Relaxed surfaces of TlHf4Nb4Si8Sb4Te4 (Cmmm)

Miller indices refer to the conventional cell with roughly a = 5.2 Å, b = 39.7 Å, c = 5.2 Å. A slab's termination, or an adsorbate's site, needn't be the most stable one. Unless it was free, the lattice is the bulk crystal's, which may come from another functional.

A (010) slab (8 Hf, 8 Nb, 8 Sb, 16 Si, 8 Te and 2 Tl atoms), relaxed in r2SCAN+rVV10:
50
Lattice="5.1534 0 0 0 10.3067 0 0 0 35.0106" pbc="T T F"
Tl 0 0.002 7.763
Te 2.577 0 9.905
Te 0 2.558 9.895
Te 2.577 5.153 9.891
Te 0 7.749 9.895
Hf 2.577 2.578 11.323
Hf 0 5.154 11.327
Hf 2.577 7.729 11.323
Hf 0 0 11.365
Si 1.294 1.289 13.392
Si 3.859 1.289 13.392
Si 1.283 3.865 13.384
Si 3.87 3.865 13.384
Si 1.283 6.442 13.385
Si 3.87 6.442 13.385
Si 1.295 9.017 13.392
Si 3.858 9.017 13.392
Nb 2.577 -0.001 15.376
Nb 0 2.578 15.37
Nb 2.577 5.153 15.365
Nb 0 7.73 15.371
Sb 0 0 16.562
Sb 2.577 2.577 16.559
Sb 0 5.154 16.561
Sb 2.577 7.729 16.562
Sb 0 2.577 18.449
Sb 2.577 5.154 18.449
Sb 0 7.73 18.449
Sb 2.577 0 18.451
Nb 2.577 2.577 19.634
Nb 0 5.154 19.64
Nb 2.577 7.73 19.646
Nb 0 10.306 19.641
Si 1.294 1.287 21.618
Si 3.859 1.287 21.618
Si 1.295 3.866 21.619
Si 3.858 3.866 21.619
Si 1.283 6.441 21.625
Si 3.87 6.441 21.625
Si 1.283 9.019 21.626
Si 3.87 9.019 21.626
Hf 0 2.577 23.646
Hf 2.577 5.155 23.688
Hf 0 7.73 23.684
Hf 2.577 10.305 23.688
Te 0 0.018 25.115
Te 2.577 2.576 25.106
Te 0 5.134 25.116
Te 2.577 7.73 25.119
Tl 0 2.575 27.247

A (151) slab (16 Hf, 16 Nb, 16 Sb, 32 Si, 16 Te and 4 Tl atoms), relaxed in r2SCAN+rVV10 with the first 49 atoms held:
100
Lattice="7.288 0 0 1.822 21.9867 0 0 0 29.5935" pbc="T T F"
Sb 3.644 15.795 11.918
Sb 7.288 15.794 11.917
Te 1.822 3.1 12.144
Te 5.466 3.1 12.144
Si 3.644 12.153 12.263
Si 7.288 12.154 12.261
Si 3.643 21.157 12.357
Si 7.289 21.157 12.357
Hf 3.644 9.518 13.064
Hf 7.288 9.545 13.076
Nb 1.822 13.956 13.083
Nb 5.466 13.956 13.083
Hf 3.644 1.024 13.201
Hf 7.288 1.051 13.213
Nb 3.644 18.599 13.194
Nb 7.288 18.599 13.194
Si 1.823 11.398 13.92
Si 5.465 11.398 13.92
Si 1.822 20.403 14.014
Si 5.466 20.402 14.016
Te 1.822 7.469 14.133
Te 5.466 7.469 14.133
Sb 1.822 16.761 14.36
Sb 5.466 16.761 14.36
Tl 3.644 4.53 14.797
Sb 3.644 14.284 15.234
Sb 7.288 14.285 15.234
Te 1.822 1.59 15.461
Te 5.466 1.59 15.461
Si 3.644 10.644 15.577
Si 7.288 10.643 15.579
Si 3.645 19.647 15.674
Si 7.287 19.647 15.673
Hf 3.644 8.035 16.393
Hf 7.288 8.008 16.38
Nb 1.822 12.447 16.399
Nb 5.466 12.446 16.399
Nb 3.644 17.089 16.511
Nb 7.288 17.09 16.511
Hf 1.822 21.501 16.517
Hf 5.466 21.528 16.53
Si 1.821 9.889 17.236
Si 5.467 9.888 17.237
Si 1.822 18.892 17.333
Si 5.466 18.893 17.331
Te 1.822 5.959 17.45
Te 5.466 5.959 17.449
Sb 1.822 15.252 17.676
Sb 5.466 15.251 17.676
Te 1.878 10.624 7.461
Tl 2.888 7.674 8.109
Te 5.495 4.287 8.544
Sb 3.64 17.447 8.506
Sb 7.293 17.446 8.512
Si 5.468 0.511 9.148
Si 1.835 0.593 9.093
Si 3.643 13.71 9.068
Si 7.297 13.695 9.057
Hf 7.407 11.066 9.728
Hf 3.541 11.1 9.751
Nb 1.822 15.503 9.829
Nb 5.468 15.493 9.819
Hf 7.192 2.409 9.949
Hf 3.759 2.443 9.977
Nb 3.66 20.128 9.954
Nb 7.275 20.074 9.992
Te 5.444 9.056 10.528
Si 5.474 12.947 10.541
Si 1.819 12.975 10.624
Si 1.823 21.855 10.688
Si 5.471 21.873 10.686
Te 1.812 8.976 10.879
Sb 1.834 18.233 10.953
Sb 5.455 18.221 10.959
Tl 6.858 5.995 11.129
Tl 6.855 3.018 18.612
Sb 3.632 12.831 18.624
Te 1.814 0.103 18.729
Sb 7.301 12.812 18.65
Si 3.648 9.175 18.905
Si 7.291 9.199 18.907
Si 3.642 18.083 18.959
Te 7.279 21.976 18.996
Si 7.285 18.106 19.062
Hf 3.764 6.617 19.62
Hf 7.192 6.658 19.647
Nb 1.85 10.922 19.637
Nb 5.441 10.977 19.597
Nb 3.641 15.553 19.763
Nb 7.29 15.555 19.774
Hf 1.935 19.985 19.853
Hf 5.341 19.977 19.861
Si 5.466 8.558 20.442
Si 1.84 8.479 20.504
Si 1.838 17.338 20.517
Si 5.446 17.337 20.519
Te 5.506 4.841 21.089
Sb 1.837 13.603 21.089
Sb 5.455 13.603 21.084
Te 3.636 20.245 22.08

A (130) slab (12 Hf, 12 Nb, 12 Sb, 24 Si, 12 Te and 3 Tl atoms), relaxed in r2SCAN+rVV10:
75
Lattice="5.1534 0 0 0 21.4518 0 0 0 28.5572" pbc="T T F"
Te 0 7.11 7.748
Nb 2.577 12.86 7.706
Sb 0 13.899 7.671
Te 2.577 0.959 7.821
Si 1.305 10.668 8.043
Si 3.848 10.668 8.043
Hf 0 21.352 8.345
Hf 2.577 8.268 8.494
Sb 2.577 15.839 8.491
Si 1.292 19.033 8.614
Si 3.862 19.033 8.614
Tl 0 4.014 9.001
Nb 0 16.805 9.137
Nb 0 12.009 9.973
Te 2.577 5.961 10.284
Si 1.3 9.715 10.385
Si 3.853 9.715 10.385
Sb 2.577 13.164 10.373
Hf 2.577 20.619 10.479
Hf 0 7.314 10.78
Te 0 0.63 11.009
Sb 0 14.8 11.001
Si 1.276 18.242 10.981
Si 3.877 18.242 10.981
Nb 2.577 15.952 11.471
Nb 2.577 11.054 12.329
Te 0 5.005 12.669
Si 1.285 8.745 12.769
Si 3.868 8.745 12.769
Sb 0 12.171 12.757
Hf 0 19.723 12.932
Hf 2.577 6.335 13.221
Sb 2.577 13.923 13.424
Si 1.292 17.344 13.379
Si 3.862 17.344 13.379
Te 2.577 21.07 13.392
Nb 0 15.049 13.859
Tl 0 1.857 14.279
Nb 0 10.117 14.698
Sb 2.577 11.243 15.134
Te 2.577 4.095 15.165
Si 1.292 7.822 15.178
Si 3.862 7.822 15.178
Hf 2.577 18.83 15.336
Hf 0 5.443 15.626
Sb 0 12.995 15.8
Si 1.285 16.42 15.788
Si 3.868 16.42 15.788
Te 0 20.161 15.888
Nb 2.577 14.112 16.229
Nb 2.577 9.214 17.087
Te 0 3.084 17.548
Si 1.276 6.924 17.576
Si 3.877 6.924 17.576
Sb 0 10.366 17.556
Hf 0 17.852 17.777
Hf 2.577 4.547 18.078
Sb 2.577 12.002 18.185
Si 1.3 15.451 18.172
Si 3.853 15.451 18.172
Te 2.577 19.204 18.274
Nb 0 13.157 18.584
Nb 0 8.361 19.42
Tl 0 21.152 19.556
Si 1.292 6.132 19.943
Si 3.862 6.132 19.943
Sb 2.577 9.327 20.066
Hf 2.577 16.898 20.063
Hf 0 3.814 20.213
Si 1.305 14.498 20.514
Si 3.848 14.498 20.514
Te 2.577 2.755 20.737
Te 0 18.056 20.809
Sb 0 11.266 20.886
Nb 2.577 12.305 20.852

A (010) slab (4 Hf, 4 Nb, 4 Sb, 8 Si, 4 Te and 1 Tl atoms), relaxed in r2SCAN+rVV10 with the first 12 atoms held:
25
Lattice="5.1534 0 0 0 5.1534 0 0 0 32.6107" pbc="T T F"
Nb 2.577 0 12.969
Nb 0 2.577 12.969
Sb 0 0 14.16
Sb 2.577 2.577 14.159
Sb 2.577 0 16.051
Sb 0 2.577 16.052
Nb 0 0 17.241
Nb 2.577 2.577 17.241
Si 1.288 1.289 19.222
Si 3.866 1.289 19.222
Si 1.288 3.864 19.222
Si 3.866 3.864 19.222
Te 2.577 0 7.498
Te 0 2.577 7.498
Hf 0 0 8.913
Hf 2.577 2.577 8.913
Si 1.288 1.288 10.986
Si 3.865 1.288 10.986
Si 1.288 3.865 10.986
Si 3.865 3.865 10.986
Hf 2.577 0 21.25
Hf 0 2.577 21.288
Te 0 0 22.713
Te 2.577 2.577 22.713
Tl 2.577 0 24.808

A (171) slab (16 Hf, 16 Nb, 16 Sb, 32 Si, 16 Te and 4 Tl atoms), relaxed in r2SCAN+rVV10 with the first 38 atoms held:
100
Lattice="7.288 0 0 -1.822 23.7295 0 0 0 27.1098" pbc="T T F"
Nb 1.822 19.366 11.639
Nb 5.466 19.367 11.639
Te 1.822 12.796 11.772
Te 5.466 12.796 11.772
Si 1.823 2.869 11.927
Si 5.465 2.869 11.927
Tl 3.644 9.793 12.018
Si 1.823 16.717 12.11
Si 5.465 16.717 12.11
Te 1.822 6.789 12.265
Te 5.466 6.79 12.265
Nb 1.822 0.219 12.398
Nb 5.466 0.219 12.398
Hf 0 4.586 13.021
Hf 3.644 4.611 13.037
Sb 1.822 21.965 13.295
Sb 5.466 21.966 13.295
Si 0 1.889 13.464
Si 3.644 1.89 13.462
Si 0 15.737 13.648
Si 3.644 15.738 13.646
Sb 0 19.391 13.815
Sb 3.644 19.391 13.815
Hf 0 13.016 14.073
Hf 3.644 13.041 14.088
Nb 1.822 17.408 14.712
Nb 5.466 17.408 14.711
Te 1.822 10.837 14.845
Te 5.466 10.837 14.845
Si 1.821 0.91 14.999
Si 5.467 0.91 15
Tl 0 7.834 15.091
Si 1.821 14.758 15.183
Si 5.467 14.758 15.183
Te 1.822 4.831 15.338
Te 5.466 4.831 15.338
Nb 0 21.99 15.471
Nb 3.644 21.99 15.471
Si 0.001 19.59 7.602
Si 3.644 19.595 7.599
Sb -0.004 23.436 7.594
Sb 3.648 23.441 7.597
Hf 0.001 16.961 8.129
Hf 3.646 16.963 8.128
Te 1.775 8.164 8.448
Te 1.821 14.761 8.527
Te 5.469 14.76 8.523
Nb 1.821 21.344 8.608
Nb 5.467 21.341 8.608
Si 1.82 4.656 8.919
Si 5.46 4.698 8.901
Tl 0.347 10.931 9.135
Si 1.824 18.738 9.053
Si 5.466 18.738 9.053
Te 5.393 8.678 9.152
Nb 1.798 2.167 9.427
Nb 5.487 2.18 9.414
Hf 3.628 6.54 9.937
Hf -0.021 6.58 9.971
Sb -0.004 0.16 10.129
Sb 3.647 0.18 10.117
Si -0.006 3.849 10.365
Si 3.646 3.823 10.368
Si 0.001 17.717 10.644
Si 3.643 17.715 10.644
Sb 0.002 21.373 10.738
Sb 3.642 21.372 10.738
Hf -0.003 14.992 10.96
Hf 3.645 14.978 10.959
Hf 3.647 2.635 16.15
Hf -0.001 2.649 16.151
Sb 1.82 19.984 16.372
Sb 5.468 19.985 16.372
Si 1.821 23.64 16.466
Si 5.467 23.641 16.466
Si -0.002 13.804 16.741
Si 3.65 13.778 16.745
Sb -0.003 17.447 16.992
Sb 3.648 17.467 16.981
Hf 3.665 11.047 17.139
Hf 0.016 11.086 17.173
Nb 5.445 15.446 17.696
Nb 1.846 15.46 17.682
Tl 3.297 6.696 17.974
Te 5.539 8.949 17.958
Si -0.001 22.618 18.057
Si 3.644 22.619 18.057
Si 5.472 12.928 18.209
Si 1.824 12.971 18.191
Nb 0.001 20.012 18.502
Nb 3.643 20.015 18.502
Te 1.823 2.865 18.583
Te 5.463 2.867 18.586
Te 1.869 9.463 18.662
Hf -0.002 0.664 18.982
Hf 3.643 0.665 18.981
Sb 1.826 17.92 19.516
Sb 5.462 17.916 19.513
Si 1.821 21.766 19.508
Si 5.466 21.761 19.511

A (041) slab (12 Hf, 12 Nb, 12 Sb, 24 Si, 12 Te and 3 Tl atoms), relaxed in r2SCAN+rVV10 with the first 29 atoms held:
75
Lattice="5.1534 0 0 -2.5767 22.509 0 0 0 28.8368" pbc="T T F"
Nb 0 1.097 11.96
Te 2.577 12.116 12.081
Te 0 17.564 12.174
Nb 0 6.074 12.295
Si 1.288 8.426 12.534
Si 3.866 8.426 12.534
Hf 0 10.852 12.733
Sb 2.577 5.016 12.84
Tl 2.577 15.43 13.273
Sb 0 3.335 13.706
Hf 0 20.007 13.814
Si -1.288 22.434 14.012
Si 1.288 22.434 14.012
Nb 2.577 2.276 14.251
Te 0 13.296 14.372
Te 2.577 18.743 14.465
Nb 2.577 7.254 14.586
Si 1.288 9.605 14.823
Si 3.866 9.605 14.823
Hf 2.577 12.006 15.037
Sb 0 6.196 15.131
Sb 2.577 4.514 15.997
Hf 2.577 21.213 16.091
Si 1.289 1.106 16.304
Si 3.864 1.106 16.304
Nb 0 3.456 16.542
Te 2.577 14.476 16.663
Te 0 19.923 16.755
Nb 0 8.434 16.876
Te 2.577 9.543 7.375
Nb 0 3.806 7.899
Sb 2.577 2.771 7.965
Si 1.274 6.022 8.01
Si 3.879 6.022 8.01
Hf 0 8.454 8.22
Tl 2.577 12.671 8.437
Sb 0 0.92 8.987
Te 2.577 16.783 9.105
Hf 0 17.932 9.431
Si -1.285 20.264 9.445
Si 1.285 20.264 9.445
Nb 2.577 0.027 9.734
Te 0 10.923 9.776
Nb 2.577 4.882 10.063
Si 1.277 7.21 10.244
Si 3.876 7.21 10.244
Hf 2.577 9.629 10.413
Sb 0 3.767 10.584
Sb 2.577 2.211 11.384
Hf 2.577 18.91 11.466
Si -1.273 21.301 11.72
Si 1.273 21.301 11.72
Si 1.299 10.743 17.121
Si 3.854 10.743 17.121
Hf 0 13.154 17.354
Sb 2.577 7.323 17.452
Tl 2.577 17.863 17.986
Sb 0 5.763 18.254
Hf 0 22.375 18.464
Si 1.281 2.321 18.591
Si 3.872 2.321 18.591
Nb 2.577 4.652 18.771
Nb 2.577 9.512 19.101
Te 2.577 21.125 19.072
Si -1.288 11.787 19.39
Si 1.288 11.787 19.39
Hf 2.577 14.114 19.405
Te 0 15.263 19.737
Sb 0 8.624 19.854
Hf 0 1.099 20.632
Si 1.268 3.529 20.818
Si 3.885 3.529 20.818
Sb 2.577 6.795 20.833
Nb 0 5.737 20.938
Te 2.577 0.098 21.453

A (021) slab (12 Hf, 12 Nb, 12 Sb, 24 Si, 12 Te and 3 Tl atoms), relaxed in r2SCAN+rVV10 with the first 27 atoms held:
75
Lattice="5.1534 0 0 -2.5767 20.6635 0 0 0 29.39" pbc="T T F"
Hf 2.577 15.649 11.909
Hf 2.577 3.059 12.491
Te 0 1.682 12.845
Nb 0 11.758 12.911
Si 1.289 5.381 13.222
Si 3.864 5.381 13.222
Sb 2.577 10.605 13.208
Sb 0 8.773 13.68
Si -1.288 13.998 13.665
Si 1.288 13.998 13.665
Nb 2.577 7.621 13.976
Te 2.577 17.697 14.042
Hf 0 16.32 14.397
Hf 0 3.73 14.978
Te 2.577 2.324 15.34
Nb 2.577 12.4 15.406
Si 1.289 6.024 15.719
Si 3.864 6.024 15.719
Sb 0 11.248 15.703
Tl 0 0 15.939
Sb 2.577 9.415 16.175
Si -1.288 14.64 16.159
Si 1.288 14.64 16.159
Nb 0 8.263 16.472
Te 0 18.339 16.538
Hf 2.577 16.934 16.899
Hf 2.577 4.344 17.481
Te 0 0.916 7.255
Hf 2.577 1.98 7.803
Sb 2.577 9.482 7.971
Nb 0 10.52 8.124
Si 1.287 4.264 8.303
Si 3.866 4.264 8.303
Sb 0 7.458 8.546
Si -1.271 12.655 8.73
Si 1.271 12.655 8.73
Te 2.577 16.16 8.847
Nb 2.577 6.422 9.075
Hf 0 14.981 9.471
Hf 0 2.491 9.985
Tl 2.577 19.15 10.083
Te 2.577 0.967 10.364
Nb 2.577 11.093 10.473
Si 1.301 4.784 10.741
Si 3.852 4.784 10.741
Sb 0 9.892 10.732
Sb 2.577 8.195 11.165
Si -1.281 13.322 11.172
Si 1.281 13.322 11.172
Nb 0 6.997 11.493
Te 0 17.054 11.515
Te 0 2.978 17.869
Nb 0 13.022 17.889
Si 1.282 6.694 18.215
Si 3.872 6.694 18.215
Sb 2.577 11.823 18.216
Sb 0 10.126 18.649
Si -1.298 15.233 18.646
Si 1.298 15.233 18.646
Nb 2.577 8.926 18.909
Te 2.577 19.045 19.056
Hf 0 17.538 19.41
Hf 0 5.062 19.92
Nb 2.577 13.592 20.307
Te 2.577 3.773 20.51
Si 1.277 7.364 20.659
Si 3.877 7.364 20.659
Tl 0 1.341 20.845
Sb 0 12.554 20.835
Si -1.286 15.747 21.086
Si 1.286 15.747 21.086
Nb 0 9.5 21.259
Sb 2.577 10.54 21.413
Hf 2.577 18.009 21.625
Te 0 19.031 22.23

A (131) slab (12 Hf, 12 Nb, 12 Sb, 24 Si, 12 Te and 3 Tl atoms), relaxed in r2SCAN+rVV10 with the first 31 atoms held:
75
Lattice="7.288 0 0 -1.822 20.7437 0 0 0 25.6666" pbc="T T F"
Te 1.822 3.755 11.018
Te 5.466 3.756 11.018
Sb 0 10.66 11.015
Sb 3.644 10.659 11.015
Hf 1.822 17.989 11.128
Hf 5.466 18.017 11.136
Nb 0 13.633 11.827
Nb 3.644 13.632 11.827
Si 0 7.12 11.938
Si 3.644 7.121 11.936
Tl 3.644 0.96 12.143
Si 5.466 15.544 12.348
Si 1.822 15.543 12.35
Nb 1.822 9.032 12.459
Nb 5.466 9.031 12.459
Hf 0 4.647 13.15
Hf 3.644 4.675 13.158
Sb 1.822 12.005 13.271
Sb 5.466 12.004 13.271
Te 0 18.908 13.268
Te 3.644 18.909 13.269
Si 1.821 6.64 13.695
Si 5.467 6.64 13.695
Si 0.001 15.064 14.107
Si 3.643 15.064 14.107
Te 1.822 2.795 14.533
Te 5.466 2.795 14.533
Sb 0 9.699 14.53
Sb 3.644 9.7 14.531
Hf 5.466 17.028 14.644
Hf 1.822 17.057 14.651
Sb 0.006 11.722 7.432
Sb 3.642 11.739 7.422
Te 1.791 4.915 7.501
Si 0.017 8.112 8.55
Si 3.623 8.107 8.545
Nb -0.006 14.558 8.465
Nb 3.653 14.583 8.46
Si 1.803 16.304 8.947
Si 5.49 16.317 8.946
Tl 0.276 1.335 9
Nb 1.823 10.001 8.992
Nb 5.464 9.993 8.988
Te 0.008 19.3 9.343
Hf 0.081 5.63 9.641
Hf 3.547 5.612 9.636
Sb 1.829 12.894 9.682
Sb 5.461 12.883 9.681
Te 3.62 19.744 9.703
Si 5.461 7.603 10.129
Si 1.821 7.637 10.209
Si -0.003 15.975 10.609
Si 3.649 15.994 10.601
Nb 0 12.601 15.316
Nb 3.647 12.6 15.315
Si -0.006 6.218 15.451
Si 3.643 6.205 15.46
Si 1.823 14.513 15.824
Si 5.469 14.506 15.821
Nb 5.458 8.042 15.891
Nb 1.828 8.088 15.856
Tl 0.348 0.126 16.019
Hf 0.095 3.829 16.599
Hf 3.523 3.789 16.579
Sb 1.821 10.89 16.865
Sb 5.468 10.889 16.863
Te 0.014 17.956 16.912
Te 3.648 17.988 16.921
Si 1.817 5.827 17.076
Si 5.449 5.765 17.149
Si 0.005 14.116 17.516
Si 3.649 14.108 17.514
Hf 1.841 15.991 17.905
Hf 5.46 16.007 17.888
Te 1.777 2.233 18.285

A (281) slab (20 Hf, 20 Nb, 20 Sb, 40 Si, 20 Te and 5 Tl atoms), relaxed in r2SCAN+rVV10 with the first 53 atoms held:
125
Lattice="11.5233 0 0 -1.1523 22.032 0 0 0 26.4541" pbc="T T F"
Te 10.371 17.441 11.091
Tl 8.066 20.103 11.134
Te 6.914 0.733 11.176
Si 0.577 4.624 11.286
Si 6.339 4.625 11.287
Nb 3.457 11.509 11.287
Sb 0 8.228 11.53
Hf 4.609 2.534 11.616
Hf 4.609 16.15 11.686
Sb 9.219 10.429 11.785
Nb 5.762 7.147 12.028
Si 2.882 14.032 12.028
Si 8.643 14.032 12.027
Te 2.305 17.923 12.138
Te 10.371 1.216 12.223
Si 4.033 5.107 12.334
Si 9.794 5.107 12.333
Nb 6.914 11.992 12.333
Sb 3.457 8.71 12.576
Hf 8.066 2.989 12.674
Hf 8.066 16.605 12.745
Sb 1.152 10.911 12.831
Nb 9.219 7.63 13.074
Si 0.576 14.515 13.075
Si 6.337 14.514 13.074
Te 5.762 18.406 13.185
Tl 3.457 21.068 13.227
Te 2.305 1.698 13.269
Si 1.73 5.589 13.38
Si 7.491 5.589 13.379
Nb 10.371 12.474 13.38
Sb 6.914 9.193 13.623
Hf 0 3.498 13.709
Hf 0 17.114 13.78
Sb 4.609 11.393 13.878
Nb 1.152 8.112 14.121
Si 4.034 14.996 14.12
Si 9.796 14.997 14.121
Te 9.219 18.888 14.231
Te 5.762 2.18 14.316
Si 5.184 6.071 14.426
Si 10.947 6.072 14.427
Nb 2.305 12.956 14.426
Sb 10.371 9.674 14.67
Hf 3.457 3.953 14.768
Hf 3.457 17.57 14.839
Sb 8.066 11.875 14.925
Nb 4.609 8.594 15.167
Si 1.727 15.478 15.167
Si 7.49 15.479 15.168
Tl 0 0 15.32
Te 1.152 19.37 15.278
Te 9.219 2.662 15.363
Sb 6.829 8.347 7.547
Te -0.192 15.658 7.772
Hf 2.224 14.3 7.9
Si 6.307 12.198 8.007
Si 8.96 4.146 8.118
Nb 4.775 10.112 8.296
Sb 10.309 8.826 8.611
Te 9.946 22.013 8.699
Si 3.985 12.525 8.819
Hf 5.681 14.677 8.752
Te 3.47 16.585 8.832
Nb 7.002 5.665 9.002
Si 9.709 12.574 9.048
Si 11.043 3.782 9.253
Si 5.14 3.923 9.304
Sb 4.532 7.043 9.253
Nb 8.033 10.55 9.265
Tl 0.826 19.787 9.31
Sb 2.257 9.486 9.446
Hf 9.218 1.757 9.649
Hf 9.231 15.163 9.663
Te 3.4 0.555 9.786
Te 6.964 16.971 9.899
Nb 10.329 6.159 10.023
Si 1.679 12.966 9.983
Si 7.477 13.055 9.955
Si 2.857 4.217 10.284
Nb -0.053 11.013 10.284
Si 8.625 4.254 10.439
Sb 8.083 7.8 10.413
Hf 1.103 2.004 10.546
Hf 1.111 15.654 10.602
Sb 5.745 9.862 10.777
Nb 2.296 6.683 11.024
Si -0.583 13.524 11.01
Si 5.159 13.516 11.037
Si 2.908 6.587 15.418
Si 8.649 6.58 15.444
Nb 5.771 13.421 15.43
Sb 2.321 10.241 15.677
Hf 6.955 4.449 15.852
Hf 6.964 18.099 15.908
Sb -0.017 12.303 16.042
Si -0.559 15.849 16.015
Nb 8.12 9.09 16.17
Si 5.209 15.887 16.171
Nb 9.26 13.945 16.431
Si 0.589 7.048 16.5
Si 6.387 7.138 16.471
Te 1.102 3.132 16.555
Te 4.666 19.548 16.668
Hf 10.358 4.94 16.791
Hf 10.371 18.347 16.805
Sb 5.809 10.617 17.008
Tl 7.24 0.316 17.144
Si 2.926 16.18 17.15
Nb 0.033 9.553 17.189
Sb 3.535 13.061 17.202
Si 8.547 16.321 17.201
Si 9.88 7.529 17.406
Nb 1.065 14.438 17.452
Te 4.597 3.518 17.622
Si 4.081 7.578 17.635
Hf 2.386 5.427 17.702
Sb 9.28 11.277 17.843
Te 8.492 20.122 17.755
Nb 3.292 9.991 18.158
Si 10.63 15.957 18.337
Si 1.759 7.905 18.447
Hf 5.842 5.803 18.554
Te 8.259 4.446 18.682
Sb 1.238 11.756 18.907

A (151) slab (16 Hf, 16 Nb, 16 Sb, 32 Si, 16 Te and 4 Tl atoms), relaxed in r2SCAN+rVV10 with the first 50 atoms held:
100
Lattice="7.288 0 0 1.822 21.9867 0 0 0 30.0214" pbc="T T F"
Hf 3.644 1.024 11.757
Hf 7.288 1.051 11.769
Nb 3.644 18.599 11.75
Nb 7.288 18.599 11.75
Si 1.823 11.398 12.476
Si 5.465 11.398 12.476
Si 1.822 20.403 12.57
Si 5.466 20.402 12.572
Te 1.822 7.469 12.689
Te 5.466 7.469 12.689
Sb 1.822 16.761 12.915
Sb 5.466 16.761 12.915
Tl 3.644 4.53 13.352
Sb 3.644 14.284 13.79
Sb 7.288 14.285 13.79
Te 1.822 1.59 14.016
Te 5.466 1.59 14.016
Si 3.644 10.644 14.133
Si 7.288 10.643 14.135
Si 3.645 19.647 14.229
Si 7.287 19.647 14.229
Hf 3.644 8.035 14.948
Hf 7.288 8.008 14.936
Nb 1.822 12.447 14.955
Nb 5.466 12.446 14.955
Nb 3.644 17.089 15.067
Nb 7.288 17.09 15.067
Hf 1.822 21.501 15.073
Hf 5.466 21.528 15.085
Si 1.821 9.889 15.792
Si 5.467 9.888 15.792
Si 1.822 18.892 15.888
Si 5.466 18.893 15.886
Te 1.822 5.959 16.005
Te 5.466 5.959 16.005
Sb 1.822 15.252 16.232
Sb 5.466 15.251 16.232
Tl 7.288 3.02 16.669
Sb 3.644 12.775 17.106
Sb 7.288 12.774 17.106
Te 1.822 0.081 17.333
Te 5.466 0.08 17.333
Si 7.288 9.134 17.449
Si 3.644 9.133 17.451
Si 3.643 18.138 17.546
Si 7.289 18.138 17.546
Hf 3.644 6.498 18.253
Hf 7.288 6.525 18.265
Nb 1.822 10.937 18.271
Nb 5.466 10.937 18.271
Si 3.644 13.611 7.696
Si 7.288 13.61 7.696
Nb 1.821 15.347 8.45
Nb 5.467 15.348 8.451
Hf 3.644 11.031 8.579
Hf 7.288 11.03 8.58
Te 1.82 8.898 9.213
Te 5.468 8.898 9.214
Si 1.822 12.936 9.223
Si 5.466 12.937 9.223
Sb 1.822 18.226 9.482
Sb 5.466 18.223 9.479
Te 1.835 2.783 10.37
Te 5.451 2.8 10.39
Tl 7.298 5.4 10.405
Sb 3.644 15.908 10.446
Sb 7.288 15.907 10.448
Si 3.644 12.204 10.905
Si 7.288 12.206 10.905
Si 3.642 21.106 11.041
Si 7.29 21.106 11.041
Hf 3.644 9.514 11.583
Hf 7.288 9.531 11.584
Nb 1.823 13.974 11.671
Nb 5.465 13.974 11.67
Nb 3.643 15.562 18.351
Nb 7.289 15.562 18.351
Hf 1.822 20.022 18.438
Hf 5.466 20.005 18.437
Si 1.824 8.43 18.98
Si 5.464 8.429 18.981
Si 1.822 17.332 19.117
Si 5.466 17.33 19.117
Tl 3.634 2.149 19.617
Te 5.481 4.749 19.631
Sb 1.822 13.628 19.575
Sb 5.466 13.629 19.574
Te 1.809 4.766 19.652
Sb 3.644 11.31 20.539
Sb 7.288 11.313 20.542
Si 3.644 16.6 20.798
Si 7.288 16.599 20.798
Te 3.646 20.638 20.808
Te 7.286 20.638 20.808
Hf 1.822 18.505 21.442
Hf 5.466 18.506 21.441
Nb 3.645 14.189 21.571
Nb 7.287 14.188 21.571
Si 1.822 15.925 22.325
Si 5.466 15.925 22.326

A (150) slab (12 Hf, 12 Nb, 12 Sb, 24 Si, 12 Te and 3 Tl atoms), relaxed in r2SCAN+rVV10 with the first 38 atoms held:
75
Lattice="5.1534 0 0 0 23.7993 0 0 0 29.7333" pbc="T T F"
Te 0 6.203 11.833
Sb 0 16.182 12.129
Hf 2.577 7.398 12.603
Si 1.289 9.832 12.639
Si 3.864 9.832 12.639
Nb 2.577 12.196 12.627
Tl 0 2.79 12.7
Nb 2.577 17.183 12.773
Si 1.289 19.546 12.762
Si 3.864 19.546 12.762
Hf 2.577 21.981 12.798
Sb 0 13.197 13.271
Te 0 23.176 13.567
Te 2.577 4.808 13.999
Sb 2.577 14.787 14.296
Hf 0 6.028 14.785
Si 1.289 8.438 14.804
Si 3.864 8.438 14.804
Nb 0 10.801 14.794
Nb 0 15.788 14.94
Si 1.289 18.151 14.93
Si 3.864 18.151 14.93
Hf 0 20.561 14.948
Sb 2.577 11.802 15.438
Te 2.577 21.781 15.734
Te 0 3.413 16.166
Sb 0 13.392 16.462
Hf 2.577 4.608 16.936
Tl 0 0 17.033
Si 1.289 7.043 16.971
Si 3.864 7.043 16.971
Nb 2.577 9.406 16.96
Nb 2.577 14.393 17.106
Si 1.289 16.757 17.095
Si 3.864 16.757 17.095
Hf 2.577 19.191 17.131
Sb 0 10.407 17.604
Te 0 20.386 17.9
Te 0 9.28 7.378
Tl 0 6.169 8.032
Hf 2.577 10.251 8.346
Si 1.303 12.69 8.375
Si 3.85 12.69 8.375
Nb 2.577 14.906 8.482
Sb 0 15.934 8.658
Te 2.577 7.633 9.645
Sb 2.577 17.679 9.85
Hf 0 8.858 10.409
Si 1.297 11.282 10.48
Si 3.857 11.282 10.48
Nb 0 13.624 10.53
Te 2.577 0.516 10.627
Si 1.293 20.807 10.606
Si 3.861 20.807 10.606
Nb 0 18.507 10.676
Hf 0 23.112 10.803
Sb 2.577 14.674 11.157
Sb 2.577 11.917 18.58
Hf 0 3.474 18.932
Te 2.577 2.282 19.096
Si 1.292 5.781 19.124
Si 3.862 5.781 19.124
Nb 0 8.08 19.055
Nb 0 12.967 19.203
Si 1.291 15.313 19.248
Si 3.862 15.313 19.248
Hf 0 17.768 19.367
Sb 2.577 8.9 19.892
Te 2.577 18.944 20.098
Sb 0 10.625 21.027
Nb 2.577 11.682 21.254
Si 1.312 13.89 21.342
Si 3.841 13.89 21.342
Hf 2.577 16.339 21.399
Te 0 17.221 22.319
